Relaxed structures: Zr4CrN5

A uniaxial stress strained Zr4CrN5 along [0001]. Positive strain is tensile. Indices refer to the conventional cell of the ordered crystal (R-3m). The atoms and the rest of the lattice relaxed, so that the only stress is the imposed one.

Zr4CrN5 (R-3m), spin-polarized, relaxed in PBEsol (VASP):
{"group": "R-3m", "cell": {"a": 3.183, "c": 37.92}, "sites": [["Cr", "3a", 0, 0, 0], ["N", "3b", 0, 0, 0.5], ["N", "6c", 0, 0, 0.0961], ["N", "6c", 0, 0, 0.3058], ["Zr", "6c", 0, 0, 0.2015], ["Zr", "6c", 0, 0, 0.3946]]}

Zr4CrN5 (R-3m), +1.2% uniaxial strain along [0001], spin-polarized, relaxed in PBEsol (VASP):
{"group": "R-3m", "cell": {"a": 3.172, "c": 38.375}, "sites": [["Cr", "3a", 0, 0, 0], ["N", "3b", 0, 0, 0.5], ["N", "6c", 0, 0, 0.0961], ["N", "6c", 0, 0, 0.3058], ["Zr", "6c", 0, 0, 0.2015], ["Zr", "6c", 0, 0, 0.3947]]}

Zr4CrN5 (R-3m), +2.4% uniaxial strain along [0001], spin-polarized, relaxed in PBEsol (VASP):
{"group": "R-3m", "cell": {"a": 3.163, "c": 38.83}, "sites": [["Cr", "3a", 0, 0, 0], ["N", "3b", 0, 0, 0.5], ["N", "6c", 0, 0, 0.0962], ["N", "6c", 0, 0, 0.3057], ["Zr", "6c", 0, 0, 0.2016], ["Zr", "6c", 0, 0, 0.3949]]}

Zr4CrN5 (R-3m), +3.6% uniaxial strain along [0001], spin-polarized, relaxed in PBEsol (VASP):
{"group": "R-3m", "cell": {"a": 3.153, "c": 39.285}, "sites": [["Cr", "3a", 0, 0, 0], ["N", "3b", 0, 0, 0.5], ["N", "6c", 0, 0, 0.0963], ["N", "6c", 0, 0, 0.3056], ["Zr", "6c", 0, 0, 0.2016], ["Zr", "6c", 0, 0, 0.3952]]}

Zr4CrN5 (R-3m), +3.6% uniaxial strain along [0001], other dimensions held, spin-polarized, relaxed in PBEsol (VASP):
{"group": "R-3m", "cell": {"a": 3.183, "c": 39.285}, "sites": [["Cr", "3a", 0, 0, 0], ["N", "3b", 0, 0, 0.5], ["N", "6c", 0, 0, 0.0963], ["N", "6c", 0, 0, 0.3054], ["Zr", "6c", 0, 0, 0.2015], ["Zr", "6c", 0, 0, 0.3952]]}
